Relaxed structures from a DFT study of Te on Si's site at the Frank partial of interstitial type in Si (Fd-3m)

They can include metastable forms and reference structures, such as a clean host or a free molecule. Learned potentials proposed many of the starting structures, and made any amorphous part.

The defect in the dipole's cell (Si623Te, charge +1, net moment 1 μB), relaxed in r2SCAN:
624
Lattice="20.0514 -20.3168 -0.0005 20.2121 20.3168 -0.0013 0 0 15.3992" pbc="T T T"
Si 25.362 -12.386 0.019
Si 18.647 -9.757 0.02
Si 14.113 -9.166 0.008
Si 20.895 -9.01 0.037
Si 14.129 -6.774 0.043
Si 25.555 6.785 0.036
Si 18.796 9.02 0.035
Si 25.576 9.178 0.001
Si 21.044 9.769 0.015
Si 14.338 12.4 0.019
Si 25.374 -10.042 0.053
Si 27.66 -9.51 0.094
Si 27.653 -7.125 0.104
Si 20.914 -6.659 0.073
Si 29.918 -6.532 0.109
Si 23.192 -5.973 0.089
Si 16.363 -5.9 0.065
Si 29.927 -4.12 0.144
Si 23.23 -3.598 0.123
Si 16.375 -3.519 0.113
Si 25.514 -2.89 0.143
Si 11.796 -2.813 0.119
Si 18.652 -2.739 0.119
Si 21.025 2.75 0.116
Si 27.87 2.818 0.095
Si 23.303 3.531 0.104
Si 16.446 3.605 0.132
Si 23.321 5.911 0.058
Si 16.49 5.981 0.093
Si 9.776 6.566 0.127
Si 18.769 6.669 0.072
Si 12.039 7.147 0.112
Si 12.036 9.53 0.094
Si 14.32 10.057 0.054
Si 25.475 -0.471 0.229
Si 18.699 -0.367 0.181
Si 20.972 0.378 0.175
Si 14.16 2.896 0.161
Si 9.758 4.169 0.174
Si 27.728 0.29 0.335
Si 14.17 0.474 0.273
Si 11.912 -0.294 0.423
Si 8.307 -1.34 1.477
Si 6.02 -1.137 1.604
Si 5.962 1.125 1.663
Si 33.897 1.155 1.692
Si 3.854 1.957 1.748
Si 22.101 18.348 1.74
Si 19.768 -19.145 1.763
Si 6.388 -4.771 1.844
Si 8.505 -3.637 1.842
Si 35.915 -1.961 1.782
Si 33.823 -1.102 1.761
Si 31.681 1.515 1.806
Si 37.836 1.986 1.755
Si 22.137 16.007 1.839
Si 19.955 19.16 1.763
Si 24.123 -16.059 1.874
Si 17.57 -15.99 1.851
Si 19.765 -15.199 1.864
Si 13.097 -13.177 1.882
Si 26.444 -13.248 1.943
Si 19.759 -12.868 1.903
Si 15.279 -12.216 1.898
Si 21.994 -12.14 1.921
Si 15.276 -9.863 1.931
Si 10.806 -9.577 1.896
Si 17.504 -9.012 1.949
Si 10.854 -7.198 1.89
Si 33.343 -4.74 1.912
Si 35.64 -4.255 1.878
Si 31.208 3.76 1.884
Si 6.366 4.743 1.899
Si 33.34 4.824 1.86
Si 28.833 7.208 1.893
Si 22.192 9.03 1.942
Si 28.885 9.589 1.892
Si 24.42 9.886 1.922
Si 17.707 12.154 1.919
Si 24.431 12.243 1.887
Si 19.941 12.882 1.897
Si 26.613 13.22 1.868
Si 13.254 13.252 1.946
Si 19.943 15.213 1.858
Si 28.739 -10.433 2.022
Si 22.011 -9.804 1.959
Si 24.287 -9.176 1.98
Si 30.998 -7.478 2.023
Si 24.306 -6.812 2.01
Si 17.516 -6.652 1.986
Si 26.587 -6.191 2.032
Si 12.973 -6.033 1.972
Si 19.777 -5.88 2.001
Si 12.963 -3.595 2.034
Si 19.806 -3.517 2.039
Si 15.222 -2.736 2.045
Si 24.457 2.747 2.034
Si 19.875 3.53 2.038
Si 26.718 3.605 2.021
Si 19.91 5.893 1.999
Si 26.712 6.043 1.962
Si 13.105 6.211 2.04
Si 22.172 6.669 1.98
Si 15.384 6.829 2.015
Si 8.695 7.503 2.036
Si 15.408 9.192 1.981
Si 17.683 9.819 1.957
Si 10.952 10.455 2.019
Si 26.622 -3.782 2.061
Si 28.9 -3.127 2.112
Si 22.093 -2.787 2.052
Si 22.114 -0.411 2.105
Si 17.562 0.422 2.114
Si 24.381 0.352 2.148
Si 17.588 2.799 2.059
Si 10.79 3.16 2.133
Si 13.067 3.804 2.076
Si 15.298 -0.341 2.17
Si 28.82 -0.68 2.351
Si 10.876 0.721 2.421
Si 8.831 -0.069 3.338
Si 30.858 0.079 3.397
Si 5.044 -1.929 3.552
Si 32.539 -1.584 3.62
Si 7.16 1.596 3.583
Si 34.771 1.965 3.65
Si 20.773 -18.341 3.697
Si 2.89 -1.159 3.658
Si 36.891 -1.143 3.706
Si 2.857 1.155 3.674
Si 36.901 1.17 3.705
Si 18.968 18.348 3.703
Si 20.839 -15.998 3.785
Si 23.054 -15.259 3.802
Si 16.485 -15.216 3.784
Si 16.442 -12.896 3.821
Si 23.082 -12.946 3.843
Si 18.653 -12.092 3.833
Si 11.952 -10.228 3.825
Si 9.705 -6.544 3.805
Si 5.186 -4.219 3.76
Si 9.727 -4.153 3.789
Si 32.251 -3.874 3.823
Si 7.447 3.883 3.821
Si 29.95 4.194 3.822
Si 34.53 4.249 3.78
Si 29.978 6.578 3.819
Si 32.122 7.726 3.808
Si 25.577 9.177 3.85
Si 27.737 10.244 3.819
Si 21.052 12.11 3.826
Si 27.784 12.609 3.797
Si 23.264 12.918 3.808
Si 16.619 12.955 3.843
Si 23.23 15.239 3.769
Si 16.655 15.267 3.807
Si 18.872 16.007 3.782
Si 25.361 -12.388 3.868
Si 25.373 -10.044 3.902
Si 18.651 -9.752 3.87
Si 27.657 -9.513 3.943
Si 14.114 -9.163 3.859
Si 20.899 -9.005 3.887
Si 14.13 -6.771 3.894
Si 20.92 -6.655 3.922
Si 23.199 -5.966 3.939
Si 16.364 -5.898 3.915
Si 23.321 5.911 3.908
Si 16.49 5.982 3.942
Si 18.768 6.67 3.921
Si 25.556 6.785 3.885
Si 18.795 9.021 3.884
Si 12.035 9.532 3.941
Si 21.044 9.77 3.864
Si 14.321 10.056 3.905
Si 14.339 12.398 3.872
Si 27.651 -7.13 3.954
Si 29.915 -6.548 3.964
Si 29.934 -4.148 4.002
Si 23.239 -3.591 3.973
Si 16.375 -3.518 3.963
Si 25.526 -2.88 3.996
Si 11.796 -2.813 3.968
Si 18.653 -2.738 3.968
Si 18.701 -0.366 4.029
Si 20.976 0.378 4.022
Si 21.027 2.75 3.965
Si 27.89 2.833 3.956
Si 14.16 2.896 4.01
Si 23.305 3.532 3.953
Si 16.445 3.606 3.98
Si 9.758 4.168 4.023
Si 9.776 6.566 3.976
Si 12.039 7.149 3.961
Si 25.52 -0.46 4.096
Si 14.168 0.474 4.121
Si 27.787 0.313 4.231
Si 11.91 -0.295 4.271
Si 8.308 -1.341 5.326
Si 31.404 1.359 5.369
Si 6.021 -1.137 5.454
Si 33.751 -1.112 5.54
Si 5.961 1.125 5.513
Si 33.693 1.148 5.485
Si 19.792 -19.148 5.633
Si 35.86 -1.949 5.611
Si 3.853 1.957 5.6
Si 37.868 1.987 5.638
Si 22.109 18.346 5.598
Si 19.967 19.158 5.625
Si 24.123 -16.059 5.725
Si 17.575 -15.989 5.704
Si 19.767 -15.197 5.716
Si 13.083 -13.203 5.729
Si 15.267 -12.228 5.747
Si 10.805 -9.573 5.748
Si 10.853 -7.195 5.741
Si 6.389 -4.772 5.693
Si 35.631 -4.248 5.725
Si 8.505 -3.637 5.692
Si 31.193 3.658 5.706
Si 6.366 4.742 5.749
Si 33.312 4.788 5.707
Si 28.882 9.597 5.748
Si 24.431 12.244 5.737
Si 19.942 12.881 5.749
Si 26.614 13.219 5.718
Si 19.945 15.211 5.711
Si 22.139 16.004 5.691
Si 26.443 -13.249 5.792
Si 19.761 -12.867 5.755
Si 21.994 -12.14 5.772
Si 15.272 -9.871 5.78
Si 22.011 -9.805 5.809
Si 24.286 -9.178 5.829
Si 17.5 -9.016 5.798
Si 17.514 -6.655 5.836
Si 12.973 -6.031 5.822
Si 33.335 -4.731 5.752
Si 19.909 5.894 5.848
Si 26.711 6.05 5.815
Si 22.17 6.67 5.828
Si 28.829 7.221 5.752
Si 22.191 9.031 5.792
Si 15.408 9.191 5.831
Si 17.683 9.818 5.808
Si 24.419 9.887 5.771
Si 17.708 12.152 5.771
Si 13.251 13.26 5.792
Si 28.739 -10.435 5.871
Si 30.998 -7.487 5.875
Si 24.304 -6.815 5.86
Si 26.584 -6.197 5.882
Si 19.776 -5.881 5.85
Si 26.619 -3.788 5.911
Si 12.962 -3.595 5.883
Si 19.805 -3.517 5.888
Si 22.093 -2.786 5.9
Si 15.221 -2.736 5.894
Si 17.586 2.799 5.907
Si 24.459 2.75 5.884
Si 19.873 3.531 5.885
Si 26.719 3.613 5.871
Si 13.067 3.804 5.926
Si 13.104 6.211 5.889
Si 15.384 6.828 5.865
Si 8.694 7.501 5.886
Si 10.953 10.449 5.87
Si 28.899 -3.144 5.961
Si 22.117 -0.41 5.951
Si 15.294 -0.34 6.018
Si 17.556 0.423 5.958
Si 24.385 0.354 5.993
Si 10.79 3.159 5.982
Si 28.822 -0.704 6.243
Si 10.877 0.721 6.271
Si 8.832 -0.07 7.188
Si 30.859 0.076 7.218
Si 5.052 -1.93 7.404
Si 32.538 -1.586 7.449
Si 7.163 1.596 7.431
Si 34.659 1.938 7.435
Si 2.901 -1.16 7.511
Si 36.853 -1.144 7.536
Si 2.869 1.153 7.533
Si 36.816 1.169 7.523
Si 18.939 18.352 7.545
Si 20.788 -18.34 7.56
Si 20.841 -15.998 7.636
Si 16.471 -15.226 7.631
Si 5.188 -4.221 7.611
Si 9.727 -4.152 7.64
Si 29.961 4.165 7.649
Si 34.514 4.229 7.622
Si 27.783 12.612 7.65
Si 23.232 15.238 7.621
Si 18.866 16.01 7.63
Si 23.056 -15.259 7.653
Si 16.432 -12.905 7.668
Si 23.082 -12.946 7.694
Si 25.36 -12.39 7.718
Si 18.645 -12.098 7.682
Si 11.952 -10.233 7.673
Si 18.647 -9.758 7.719
Si 14.113 -9.165 7.707
Si 20.895 -9.009 7.736
Si 14.129 -6.773 7.743
Si 9.705 -6.543 7.656
Si 32.246 -3.874 7.671
Si 7.447 3.883 7.67
Si 29.985 6.556 7.66
Si 25.552 6.79 7.734
Si 32.12 7.719 7.655
Si 18.796 9.02 7.735
Si 25.575 9.181 7.7
Si 21.044 9.769 7.715
Si 27.735 10.249 7.673
Si 21.053 12.109 7.677
Si 14.337 12.4 7.717
Si 23.265 12.917 7.659
Si 16.616 12.957 7.691
Si 16.649 15.27 7.652
Si 25.371 -10.047 7.752
Si 27.655 -9.518 7.792
Si 27.649 -7.136 7.803
Si 20.916 -6.659 7.772
Si 29.913 -6.556 7.813
Si 23.194 -5.971 7.787
Si 16.362 -5.9 7.764
Si 29.932 -4.16 7.849
Si 23.232 -3.595 7.822
Si 16.373 -3.52 7.811
Si 25.518 -2.885 7.843
Si 11.796 -2.812 7.819
Si 18.649 -2.739 7.816
Si 21.022 2.751 7.812
Si 27.886 2.829 7.804
Si 23.299 3.535 7.799
Si 16.445 3.605 7.83
Si 23.318 5.914 7.757
Si 16.49 5.981 7.792
Si 9.776 6.565 7.825
Si 18.768 6.67 7.771
Si 12.039 7.146 7.811
Si 12.036 9.528 7.791
Si 14.32 10.057 7.753
Si 25.502 -0.463 7.947
Si 18.69 -0.367 7.872
Si 20.959 0.379 7.859
Si 14.16 2.897 7.86
Si 9.759 4.168 7.873
Si 14.169 0.475 7.971
Si 11.912 -0.294 8.121
Si 27.763 0.311 8.08
Si 8.312 -1.34 9.178
Si 31.381 1.342 9.217
Si 6.026 -1.137 9.306
Si 33.67 1.143 9.334
Si 33.737 -1.117 9.379
Si 5.972 1.124 9.366
Si 22.102 18.347 9.441
Si 19.754 -19.147 9.468
Si 17.566 -15.995 9.549
Si 6.39 -4.771 9.546
Si 8.506 -3.637 9.543
Si 35.849 -1.948 9.459
Si 3.866 1.958 9.453
Si 37.817 1.98 9.457
Si 22.137 16.006 9.539
Si 19.956 19.159 9.461
Si 24.124 -16.059 9.575
Si 19.761 -15.202 9.564
Si 13.079 -13.209 9.576
Si 26.444 -13.249 9.642
Si 19.755 -12.872 9.603
Si 15.262 -12.233 9.595
Si 21.989 -12.144 9.621
Si 15.269 -9.875 9.629
Si 10.805 -9.577 9.596
Si 17.497 -9.02 9.647
Si 10.853 -7.198 9.591
Si 33.332 -4.735 9.596
Si 35.628 -4.249 9.573
Si 31.185 3.645 9.552
Si 6.367 4.742 9.599
Si 33.304 4.781 9.551
Si 28.834 7.207 9.593
Si 22.191 9.03 9.643
Si 28.884 9.587 9.595
Si 24.419 9.887 9.623
Si 17.707 12.153 9.618
Si 24.431 12.244 9.588
Si 19.941 12.882 9.598
Si 26.614 13.22 9.571
Si 13.25 13.256 9.641
Si 19.943 15.212 9.558
Si 28.738 -10.438 9.721
Si 22.006 -9.809 9.658
Si 24.281 -9.184 9.679
Si 30.998 -7.495 9.722
Si 24.297 -6.821 9.709
Si 17.511 -6.659 9.685
Si 26.578 -6.206 9.73
Si 12.973 -6.033 9.671
Si 19.771 -5.885 9.699
Si 12.963 -3.596 9.733
Si 19.798 -3.522 9.737
Si 22.082 -2.79 9.746
Si 15.221 -2.737 9.744
Si 24.445 2.749 9.729
Si 19.873 3.53 9.735
Si 26.705 3.615 9.71
Si 19.909 5.893 9.698
Si 26.707 6.05 9.661
Si 13.105 6.212 9.74
Si 22.17 6.669 9.679
Si 15.385 6.828 9.714
Si 8.695 7.5 9.735
Si 15.408 9.191 9.68
Si 17.683 9.818 9.657
Si 10.953 10.444 9.719
Si 26.605 -3.801 9.757
Si 28.883 -3.161 9.799
Si 22.08 -0.414 9.787
Si 17.559 0.422 9.809
Si 24.329 0.353 9.818
Si 17.586 2.799 9.757
Si 10.791 3.16 9.833
Si 13.068 3.804 9.776
Si 15.296 -0.341 9.868
Si 28.779 -0.722 10.068
Si 10.88 0.722 10.122
Si 8.837 -0.07 11.04
Si 30.814 0.031 11.058
Si 5.046 -1.929 11.252
Si 32.52 -1.601 11.287
Si 7.168 1.596 11.285
Si 34.65 1.938 11.277
Si 20.775 -18.342 11.39
Si 2.892 -1.159 11.356
Si 36.865 -1.143 11.372
Si 2.86 1.154 11.371
Si 36.811 1.169 11.373
Si 18.949 18.352 11.389
Si 20.838 -16 11.483
Si 23.053 -15.261 11.502
Si 16.47 -15.228 11.479
Si 16.43 -12.907 11.516
Si 23.08 -12.948 11.542
Si 18.643 -12.1 11.531
Si 11.952 -10.235 11.522
Si 9.705 -6.545 11.506
Si 5.186 -4.218 11.46
Si 9.728 -4.154 11.49
Si 32.241 -3.888 11.52
Si 7.449 3.884 11.521
Si 29.952 4.156 11.494
Si 34.512 4.231 11.466
Si 29.984 6.552 11.509
Si 32.119 7.717 11.502
Si 27.738 10.242 11.521
Si 21.051 12.11 11.526
Si 27.785 12.607 11.499
Si 23.264 12.918 11.509
Si 16.617 12.957 11.54
Si 23.23 15.239 11.469
Si 16.651 15.271 11.498
Si 18.867 16.01 11.478
Si 25.359 -12.392 11.568
Si 25.369 -10.049 11.602
Si 18.644 -9.76 11.569
Si 27.653 -9.522 11.642
Si 14.112 -9.167 11.557
Si 20.892 -9.013 11.586
Si 14.129 -6.774 11.593
Si 20.91 -6.663 11.621
Si 23.188 -5.977 11.636
Si 16.362 -5.901 11.614
Si 27.861 2.83 11.641
Si 23.319 5.912 11.607
Si 16.49 5.981 11.642
Si 18.768 6.669 11.621
Si 25.553 6.787 11.585
Si 18.795 9.02 11.584
Si 25.576 9.178 11.551
Si 12.036 9.53 11.643
Si 21.043 9.77 11.565
Si 14.321 10.056 11.603
Si 14.338 12.399 11.565
Si 27.644 -7.142 11.652
Si 29.91 -6.567 11.659
Si 29.925 -4.175 11.683
Si 23.221 -3.602 11.669
Si 16.374 -3.52 11.662
Si 25.503 -2.895 11.686
Si 11.797 -2.813 11.669
Si 18.65 -2.74 11.667
Si 18.693 -0.367 11.727
Si 20.962 0.377 11.717
Si 21.022 2.749 11.663
Si 14.16 2.896 11.71
Si 23.298 3.532 11.65
Si 16.445 3.605 11.681
Si 9.759 4.169 11.724
Si 9.777 6.566 11.676
Si 12.04 7.147 11.662
Si 25.423 -0.475 11.758
Si 27.643 0.311 11.837
Si 14.171 0.474 11.823
Si 11.913 -0.294 11.972
Si 8.309 -1.341 13.027
Si 31.398 1.371 12.981
Si 6.022 -1.137 13.154
Si 33.771 -1.108 13.177
Si 5.964 1.125 13.212
Si 33.68 1.148 13.194
Si 19.769 -19.147 13.31
Si 35.877 -1.95 13.3
Si 3.855 1.957 13.297
Si 37.838 1.983 13.294
Si 22.101 18.347 13.29
Si 19.956 19.159 13.31
Si 24.123 -16.059 13.424
Si 17.569 -15.993 13.397
Si 19.763 -15.202 13.412
Si 13.077 -13.206 13.426
Si 15.264 -12.233 13.445
Si 10.806 -9.578 13.446
Si 10.854 -7.198 13.441
Si 6.389 -4.771 13.393
Si 33.338 -4.74 13.442
Si 35.632 -4.249 13.421
Si 8.505 -3.638 13.392
Si 31.179 3.661 13.41
Si 6.366 4.743 13.449
Si 33.31 4.782 13.399
Si 28.836 7.202 13.444
Si 28.886 9.584 13.446
Si 24.431 12.243 13.437
Si 19.941 12.882 13.448
Si 26.613 13.22 13.418
Si 19.942 15.213 13.407
Si 22.136 16.006 13.389
Si 26.444 -13.248 13.492
Si 19.756 -12.872 13.452
Si 21.989 -12.145 13.47
Si 15.269 -9.875 13.479
Si 22.005 -9.811 13.508
Si 24.279 -9.187 13.529
Si 17.498 -9.02 13.497
Si 17.511 -6.658 13.535
Si 12.973 -6.033 13.521
Si 19.909 5.893 13.549
Si 26.71 6.046 13.512
Si 22.171 6.669 13.53
Si 22.191 9.03 13.492
Si 15.408 9.192 13.53
Si 17.683 9.818 13.507
Si 24.419 9.886 13.473
Si 17.707 12.153 13.468
Si 13.252 13.252 13.49
Si 28.738 -10.435 13.572
Si 30.998 -7.485 13.575
Si 24.291 -6.827 13.559
Si 26.57 -6.216 13.578
Si 19.773 -5.884 13.55
Si 26.59 -3.812 13.606
Si 12.963 -3.596 13.584
Si 19.801 -3.52 13.588
Si 28.867 -3.178 13.621
Si 22.087 -2.789 13.6
Si 15.222 -2.737 13.595
Si 22.095 -0.412 13.648
Si 24.448 2.747 13.58
Si 17.587 2.799 13.608
Si 19.874 3.53 13.587
Si 26.708 3.611 13.564
Si 13.068 3.803 13.627
Si 13.105 6.211 13.59
Si 15.385 6.828 13.565
Si 8.695 7.502 13.586
Si 10.953 10.45 13.571
Si 15.297 -0.341 13.72
Si 17.561 0.422 13.663
Si 24.351 0.352 13.684
Si 10.791 3.16 13.683
Si 28.522 -0.779 13.758
Si 10.878 0.721 13.972
Si 8.832 -0.069 14.889
Si 5.046 -1.929 15.1
Te 30.847 0.066 15.13
Si 7.161 1.596 15.132
Si 34.693 1.96 15.118
Si 20.776 -18.34 15.241
Si 32.792 -1.667 15.182
Si 2.893 -1.159 15.205
Si 36.858 -1.139 15.233
Si 2.86 1.155 15.221
Si 36.842 1.175 15.21
Si 18.944 18.355 15.24
Si 20.839 -15.998 15.333
Si 16.478 -15.223 15.329
Si 5.186 -4.219 15.309
Si 9.727 -4.154 15.339
Si 34.517 4.246 15.318
Si 27.783 12.61 15.347
Si 23.23 15.239 15.319
Si 16.652 15.27 15.349
Si 18.868 16.012 15.329
Si 23.055 -15.259 15.351
Si 16.435 -12.901 15.366
Si 23.083 -12.945 15.392
Si 18.648 -12.097 15.381
Si 11.951 -10.236 15.372
Si 9.705 -6.544 15.355
Si 32.259 -3.904 15.378
Si 7.447 3.883 15.37
Si 29.951 4.142 15.358
Si 29.984 6.544 15.363
Si 32.121 7.715 15.356
Si 27.737 10.245 15.368
Si 21.052 12.11 15.375
Si 23.264 12.918 15.358
Si 16.617 12.957 15.39
